Relaxed structures from a DFT study of a Si dangling bond (backed by three Si) near the interface of La-doped HfO2/SiO2 on Si(001)

They can include metastable forms and reference structures, such as a clean host or a free molecule. Learned potentials proposed many of the starting structures, and made any amorphous part.

A periodic cell (H7Hf58La8O256Si244, charge +1), relaxed in HSE06:
573
Lattice="10.8885 10.8885 0 -10.8885 10.8885 0 -0.2157 0.2866 38.3443" pbc="T T T"
Si -3.531 12.385 0.15
Si 7.32 12.374 0.152
Si -4.466 6.591 0.312
Si 6.46 6.62 0.343
Si -7.327 9.43 0.292
Si 3.551 9.466 0.284
Si -1.691 3.981 0.409
Si 4.324 4.392 0.526
Si 1.633 7.025 0.471
Si 9.842 9.91 0.529
Si -0.95 10.038 0.515
Si -1.631 14.847 0.468
Si 4.296 15.225 0.516
Si 1.645 17.861 0.464
Si 0.686 11.837 0.619
Si 0.594 0.783 0.884
Si -5.563 8.308 1.531
Si 5.316 8.325 1.524
Si -5.347 13.523 1.482
Si 5.526 13.5 1.506
Si -0.084 2.833 1.711
Si -2.876 5.512 1.701
Si -0.007 8.223 1.671
Si -2.864 16.384 1.713
Si -0.019 19.033 1.671
Si -8.328 10.904 1.81
Si 2.503 10.917 1.774
Si -2.642 10.981 1.806
Si 8.212 10.958 1.804
Si -0.132 13.657 1.825
Si 2.795 5.555 1.861
Si 2.777 16.389 1.869
Si -6.819 12.325 2.945
Si 4.036 12.289 2.937
Si -1.438 6.875 2.98
Si -4.154 9.592 2.954
Si 6.711 9.579 2.976
Si -4.157 14.937 3.037
Si 6.739 14.933 3.022
Si -1.451 17.731 3.016
Si 1.352 4.148 3.057
Si -6.795 6.96 3.102
Si 4.096 6.996 3.121
Si 1.316 15.014 3.086
Si -1.379 1.441 3.18
Si 1.264 9.536 3.177
Si 1.234 20.393 3.164
Si -1.445 12.367 3.253
Si -5.471 5.484 4.385
Si -0.073 5.514 4.367
Si 5.41 5.498 4.385
Si -2.798 8.226 4.352
Si 8.087 8.223 4.363
Si -5.511 10.941 4.35
Si 5.364 10.944 4.356
Si -8.182 13.649 4.378
Si 2.704 13.64 4.384
Si -0.074 16.39 4.4
Si -2.785 2.813 4.473
Si -8.202 8.216 4.487
Si 2.675 8.237 4.501
Si -0.066 10.941 4.5
Si 10.835 10.927 4.504
Si -2.836 13.703 4.526
Si 4.022 4.159 5.743
Si -4.11 6.843 5.747
Si 4.026 15.037 5.74
Si -1.402 4.174 5.78
Si 1.29 6.844 5.776
Si -6.847 9.613 5.778
Si -1.459 9.568 5.772
Si 4.041 9.615 5.795
Si 9.426 9.567 5.777
Si -9.538 12.301 5.787
Si -4.196 12.291 5.792
Si 1.342 12.3 5.795
Si 6.725 12.289 5.756
Si -1.422 15.06 5.804
Si -4.114 17.731 5.759
Si 1.285 17.737 5.783
Si -0.05 2.786 7.115
Si -2.761 5.518 7.149
Si 2.653 5.484 7.122
Si -5.49 8.212 7.102
Si -0.071 8.225 7.122
Si 5.398 8.215 7.112
Si -2.806 10.929 7.123
Si 8.086 10.934 7.123
Si -5.538 13.68 7.133
Si -0.054 13.675 7.123
Si 5.378 13.681 7.112
Si 2.661 16.373 7.119
Si -0.069 19.119 7.13
Si -8.198 10.945 7.164
Si 2.688 10.95 7.169
Si -2.765 16.412 7.166
Si 1.301 4.135 8.486
Si -1.407 6.881 8.502
Si 4.024 6.855 8.467
Si -4.149 9.576 8.482
Si 1.303 9.575 8.495
Si 6.742 9.58 8.484
Si -6.873 12.328 8.516
Si -1.435 12.3 8.464
Si 4.031 12.331 8.503
Si 9.457 12.304 8.462
Si -4.149 15.028 8.487
Si 1.301 15.028 8.483
Si 6.748 15.028 8.48
Si 4.027 17.744 8.464
Si -1.408 17.776 8.511
Si 1.305 20.467 8.498
Si -0.047 0.09 9.834
Si -0.041 5.513 9.836
Si -2.785 8.234 9.844
Si 8.105 8.241 9.85
Si -5.483 10.965 9.837
Si -0.048 10.975 9.831
Si 5.408 10.968 9.836
Si -2.815 13.633 9.842
Si 8.077 13.635 9.841
Si -5.509 16.393 9.844
Si -0.038 16.405 9.837
Si 5.384 16.393 9.839
Si 2.67 19.084 9.85
Si 2.628 2.776 9.863
Si 2.667 8.195 9.85
Si 2.64 13.669 9.851
Si -1.413 4.118 11.122
Si 4.043 9.601 11.148
Si -1.413 15.007 11.119
Si 1.325 6.826 11.242
Si -4.137 6.865 11.199
Si -6.845 9.601 11.151
Si -1.43 9.633 11.16
Si 9.461 9.637 11.165
Si 1.287 12.328 11.243
Si -6.88 15.015 11.183
Si 4.012 15.017 11.18
Si 1.327 17.716 11.243
Si -4.138 17.756 11.199
Si 1.281 1.439 11.256
Si -4.18 12.309 11.274
Si 6.711 12.311 11.274
Si -2.775 5.421 12.477
Si -5.489 8.275 12.524
Si -0.07 8.27 12.48
Si 5.399 8.278 12.525
Si -8.174 10.947 12.535
Si 2.716 10.948 12.53
Si -2.774 16.31 12.476
Si -0.068 19.16 12.482
Si -0.113 2.838 12.586
Si 2.684 5.41 12.611
Si -2.747 10.966 12.591
Si 8.142 10.969 12.594
Si -5.622 13.663 12.626
Si -0.109 13.726 12.578
Si 5.268 13.665 12.624
Si 2.687 16.299 12.609
Si -1.395 6.815 13.743
Si -1.394 17.704 13.743
Si -6.829 6.874 13.838
Si 4.059 6.874 13.838
Si -9.584 9.63 13.834
Si 1.304 9.631 13.828
Si -4.113 9.603 13.931
Si 6.776 9.605 13.931
Si -4.184 15.031 13.88
Si 6.704 15.031 13.882
Si -1.457 1.504 13.985
Si 1.309 4.049 14.046
Si -1.456 12.392 13.978
Si 1.31 14.936 14.041
Si -6.979 12.299 14.08
Si 3.909 12.299 14.077
Si 0.242 5.838 15.118
Si -2.948 7.904 15.079
Si 2.488 8.051 15.093
Si -10.568 11.347 15.073
Si 0.32 11.346 15.069
Si 0.244 16.725 15.117
Si -2.948 18.793 15.078
Si 2.49 18.938 15.096
Si -5.252 5.779 15.175
Si -5.252 16.668 15.174
Si -5.262 11.178 15.269
Si 5.625 11.179 15.269
Si -3.116 13.504 15.308
Si 7.771 13.505 15.312
Si -8.898 13.052 15.409
Si 1.99 13.051 15.404
O 1.362 6.955 15.531
O 1.364 17.84 15.533
O -4.093 6.867 15.625
O -4.093 17.756 15.623
O -4.184 12.327 15.732
O 6.702 12.329 15.735
O -2.024 8.363 16.344
O -2.022 19.251 16.344
H -0.091 10.844 16.395
H -5.857 16.098 16.403
H 5.03 16.098 16.405
H -0.09 21.732 16.4
O -7.709 8.593 16.467
O 3.177 8.595 16.465
O -0.389 5.422 16.552
O -5.829 10.461 16.621
O 5.057 10.462 16.62
O -0.385 16.306 16.552
O -2.68 3.422 16.663
O -2.678 14.309 16.66
O 2.031 2.346 17.072
O 2.03 13.234 17.068
Si -7.085 9.774 17.361
Si 3.801 9.775 17.359
O -8.222 10.844 17.675
O 2.665 10.844 17.675
Si -1.974 8.305 17.944
Si -1.971 19.191 17.944
Si -0.363 5.623 18.136
Si -0.361 16.509 18.136
Si -2.756 3.969 18.184
Si -2.755 14.855 18.181
Si -8.969 12.136 18.303
Si 1.917 12.137 18.299
O -3.645 16.2 18.35
O -3.646 5.314 18.352
O -1.436 9.729 18.421
O 9.457 9.726 18.422
O -0.999 7.097 18.535
O -3.446 7.973 18.504
O 7.445 7.971 18.504
O -0.997 17.983 18.533
O 0.377 0.801 18.593
O 0.374 11.691 18.59
O -1.271 4.405 18.686
O -1.271 15.291 18.685
O 1.112 5.594 18.784
O -6.571 9.154 18.762
O 4.318 9.152 18.76
O 1.113 16.479 18.786
O -5.687 6.706 19.086
O 5.203 6.705 19.083
O -3.395 13.689 19.07
O 7.494 13.692 19.074
Si -4.068 6.632 19.197
Si -4.067 17.519 19.195
Si -0.574 10.671 19.421
Si 10.316 10.67 19.423
Si -6.607 7.854 19.75
Si 4.282 7.853 19.747
O -8.32 12.574 19.709
O 2.565 12.577 19.706
O -5.19 11.894 19.893
O 5.699 11.896 19.892
O 2.813 7.216 20.012
O 2.812 18.105 20.012
O 3.208 4.658 20.136
Si 2.053 5.78 20.087
O 3.209 15.546 20.141
Si 2.054 16.668 20.089
O 0.327 9.569 20.243
O 0.327 20.458 20.25
Si -4.334 13.187 20.278
Si 6.554 13.189 20.28
O -1.527 11.457 20.421
O 9.36 11.458 20.419
O -3.598 6.67 20.74
O -5.289 14.481 20.675
O 5.6 14.482 20.68
O -3.597 17.556 20.738
O -8.01 9.881 20.866
O 2.88 9.881 20.861
O -5.776 8.478 21.017
O 5.115 8.477 21.013
Hf -6.139 10.607 21.069
Hf 4.751 10.605 21.065
O 0.586 3.11 21.263
O 0.588 14.001 21.269
Si -6.62 15.189 21.308
Si 4.268 15.189 21.314
O 1.058 5.676 21.39
O 1.062 16.567 21.393
La -0.95 7.423 21.502
Si -9.473 9.784 21.478
Si 1.416 9.782 21.471
La -0.946 18.314 21.507
O -1.392 5.021 21.592
O -3.43 13.007 21.613
O 7.458 13.007 21.615
O -1.387 15.911 21.595
O -2.41 9.183 21.666
O 8.479 9.183 21.662
Hf -8.765 12.849 21.663
Hf 2.122 12.846 21.66
Si 0.052 4.428 21.978
Si 0.056 15.32 21.983
O 4.905 5.578 22.063
Hf -2.525 11.184 22.104
Hf 8.362 11.184 22.102
O 4.902 16.465 22.073
O -9.812 11.196 22.221
O 1.077 11.193 22.215
Hf -4.105 8.314 22.337
Hf 6.785 8.313 22.334
O -4.556 10.413 22.333
O 6.332 10.413 22.332
O 3.916 11.807 22.349
O 1.089 8.551 22.418
O -6.974 11.807 22.355
O -7.415 14.292 22.377
O 3.474 14.288 22.382
La -3.562 15.525 22.444
O 1.087 19.444 22.428
La -3.565 4.635 22.453
O -3.077 6.81 23.162
O -3.073 17.7 23.161
O -1.272 11.47 23.544
O 9.614 11.469 23.543
O 0.029 4.172 23.561
O 0.036 15.069 23.567
O 2.644 6.814 23.696
O 2.639 17.71 23.709
O -0.678 7.466 23.768
O -5.605 8.135 23.831
O 5.286 8.135 23.827
O -0.678 18.353 23.771
Hf 4.485 6.368 23.917
O -8.935 12.872 23.92
O 1.954 12.868 23.917
Hf 4.479 17.259 23.926
O -5.096 13.359 24.118
O 5.799 13.363 24.119
Hf -6.902 12.621 24.237
Hf 3.989 12.626 24.229
O -4.734 5.099 24.432
Hf 1.158 7.883 24.435
O -3.343 9.113 24.353
O 7.549 9.114 24.351
O -4.729 15.985 24.421
Hf 1.153 18.777 24.448
Hf 0.453 0.813 24.517
Hf 0.455 11.702 24.522
Hf -2.249 7.486 24.986
O -9.557 9.939 24.964
O 1.333 9.934 24.956
O -6.734 10.789 25.048
O 4.157 10.792 25.038
Hf -2.249 18.376 24.988
Hf -5.028 9.714 25.302
Hf 5.864 9.72 25.295
O 0.788 6.063 25.448
Hf -0.166 4.31 25.524
Hf -0.169 15.202 25.529
O 0.782 16.957 25.462
O -1.89 5.489 25.577
O -1.893 16.38 25.582
O -0.499 2.159 25.74
O -0.496 13.052 25.739
Hf -4.878 14.523 25.767
Hf 6.007 14.522 25.772
O 4.177 5.903 25.863
O 4.169 16.797 25.872
O -6.675 13.571 26.196
O 4.209 13.571 26.19
O 2.232 7.958 26.292
O -1.074 8.48 26.273
O 2.221 18.852 26.31
O -1.07 19.372 26.274
O -3.163 13.874 26.427
O 7.73 13.892 26.439
O -6.084 8.663 26.603
O 4.811 8.666 26.596
Hf -8.124 9.894 26.591
Hf 2.768 9.89 26.577
O -4.231 10.889 26.677
O 6.66 10.9 26.667
O 1.915 11.768 26.749
O 1.523 4.034 26.803
Hf 2.314 5.966 26.78
O -3.476 7.377 26.821
O -8.967 11.772 26.755
O 1.519 14.927 26.811
Hf 2.308 16.86 26.795
O -3.469 18.271 26.825
O -4.59 5.028 27.338
O -4.579 15.92 27.329
Hf -5.5 6.852 27.369
Hf 5.393 6.851 27.361
Hf -1.705 1.987 27.456
O -0.998 4.098 27.537
Hf -2.604 5.429 27.531
Hf -1.709 12.874 27.451
O -1.004 14.99 27.543
Hf -2.598 16.332 27.541
O -1.205 10.916 27.768
O 9.69 10.916 27.783
Hf 3.212 12.862 27.847
Hf -7.671 12.861 27.851
Hf -1.883 8.783 28.032
O -6.817 10.878 27.989
O 4.075 10.882 27.977
Hf -1.872 19.679 28.037
O 3.783 5.975 28.3
O 3.779 16.865 28.31
O 1.08 6.155 28.406
O 1.737 9.561 28.447
O 1.081 17.045 28.428
O -9.163 9.571 28.47
Hf -4.731 11.224 28.561
Hf 6.16 11.225 28.554
O -1.681 6.793 28.702
O -1.668 17.691 28.71
O -0.132 2.149 28.819
Hf 0.688 4.072 28.796
O -0.129 13.035 28.808
Hf 0.684 14.956 28.804
O 7.407 9.588 29.041
O -3.276 12.67 28.959
O 7.612 12.667 28.956
O -3.481 9.594 29.056
O -5.845 12.999 29.085
O 5.043 13.003 29.08
O 2.519 3.381 29.158
Hf -10.537 11.071 29.201
Hf 0.356 11.062 29.173
O 2.518 14.269 29.157
O -5.12 7.219 29.323
O 5.778 7.21 29.315
O -2.868 4.634 29.426
O -2.872 15.536 29.433
O -0.529 9.158 29.502
O -0.536 20.056 29.533
O -8.612 11.814 29.618
O 2.276 11.814 29.601
Hf 1.165 7.735 29.722
Hf 1.15 18.63 29.737
O -7.687 8.02 29.88
O 3.221 8.019 29.869
Hf -7.637 10.042 30.009
Hf 3.259 10.042 29.985
Hf -4.188 14.176 30.149
Hf 6.691 14.178 30.141
Hf 4.131 6.165 30.248
O -5.631 10.208 30.181
O 5.266 10.202 30.17
Hf 4.125 17.059 30.256
O -5.788 15.31 30.525
O 5.092 15.313 30.536
Hf 6.464 8.61 30.648
O -0.048 4.634 30.654
Hf -4.43 8.616 30.658
O -0.054 15.525 30.661
O 2.167 5.788 30.836
Hf -1.806 5.897 30.79
Hf -1.805 16.785 30.804
O -2.784 7.619 30.92
O 2.174 16.659 30.863
O -2.771 18.517 30.925
O -0.176 7.14 31.017
O -0.175 18.028 31.043
O -0.077 0.545 31.216
O 1.487 9.252 31.217
O -0.098 11.427 31.177
La 3.575 13.247 31.162
La -7.308 13.251 31.16
O 1.479 20.132 31.261
O -4.802 12.908 31.679
O 6.097 12.908 31.669
O 1.188 2.913 31.782
O -3.032 4.288 31.843
Si 1.333 4.687 31.796
O -5.79 7.434 31.779
O 5.126 7.402 31.774
O 1.177 13.791 31.764
O -3.024 15.156 31.846
Si 1.326 15.563 31.812
O -7.544 10.897 31.903
O 3.351 10.893 31.875
La -1.112 8.95 31.995
La -1.111 19.829 32.033
Si 0.05 1.811 32.217
Si 0.048 12.677 32.195
O -1.445 2.369 32.31
O -1.444 13.232 32.333
O 2.961 4.326 32.532
O -3.631 9.592 32.483
O 7.258 9.59 32.476
O 2.934 15.184 32.575
O -1.613 6.574 32.94
O -1.627 17.453 32.953
Si -2.411 3.417 33.063
O 0.664 5.24 33.15
Hf -8.61 9.72 33.1
Hf 2.293 9.696 33.067
Si -2.414 14.285 33.073
O 0.644 16.113 33.162
Si -6.263 7.447 33.344
Si 4.633 7.43 33.333
Si -4.871 12.86 33.299
Si 6.032 12.868 33.289
O 3.109 7.935 33.367
O -7.781 7.969 33.418
O 4.823 13.931 33.64
O 0.496 1.378 33.742
O 0.529 12.206 33.695
O -6.083 13.923 33.654
Si 3.962 4.452 33.791
O 4.781 5.864 33.802
O -5.111 11.35 33.831
O 5.792 11.358 33.822
Si 3.973 15.341 33.799
O 4.776 16.762 33.777
Si -0.736 5.626 33.866
O 0.303 9.718 33.886
Si -4.401 9.863 33.886
Si 6.478 9.863 33.873
O -3.519 13.461 33.919
O 7.382 13.472 33.912
Si -0.753 16.501 33.881
O 0.3 20.66 33.96
O -1.572 4.259 34.137
O -5.375 8.568 34.123
O 5.504 8.568 34.106
O -1.588 15.133 34.149
O 3.067 10.663 34.631
O -7.909 10.733 34.679
Si -10.851 11.136 34.834
Si 0.055 11.073 34.78
O 3.184 4.427 35.179
O -3.486 9.885 35.239
O 7.396 9.876 35.226
O 3.264 15.329 35.224
O -0.348 6.194 35.326
O -1.45 11.411 35.28
O 9.407 11.447 35.315
O -0.376 17.071 35.342
Si 2.625 11.285 36.018
O 1.006 10.998 36.09
Si -8.303 11.333 36.086
O 2.758 12.899 36.056
Si -2.631 10.812 36.247
Si 8.227 10.806 36.244
O -9.943 11.137 36.198
O -8.131 12.933 36.206
Si 2.505 14.457 36.328
O 0.957 14.939 36.34
Si 2.485 3.615 36.361
O 0.925 4.054 36.413
Si 0.07 5.417 36.666
Si 0.098 16.282 36.66
O -3.622 11.862 37.04
O 7.23 11.833 37.055
O 3.478 10.628 37.249
O -7.439 10.616 37.275
H -4.054 7.397 37.416
O 9.024 9.924 37.367
O -1.843 9.956 37.387
O -1.261 4.996 37.469
O 0.9 6.477 37.533
H 6.889 7.437 37.459
O -1.185 15.866 37.53
O 0.965 17.348 37.49
H 0.818 12.679 37.649
O 3.16 4.046 37.737
O 3.152 14.812 37.747
O -2.896 3.103 38.2
O 5.14 5.771 38.217
O 2.418 8.461 38.228
O -2.864 14.007 38.214
O 5.097 16.625 38.211
O 2.407 19.334 38.255
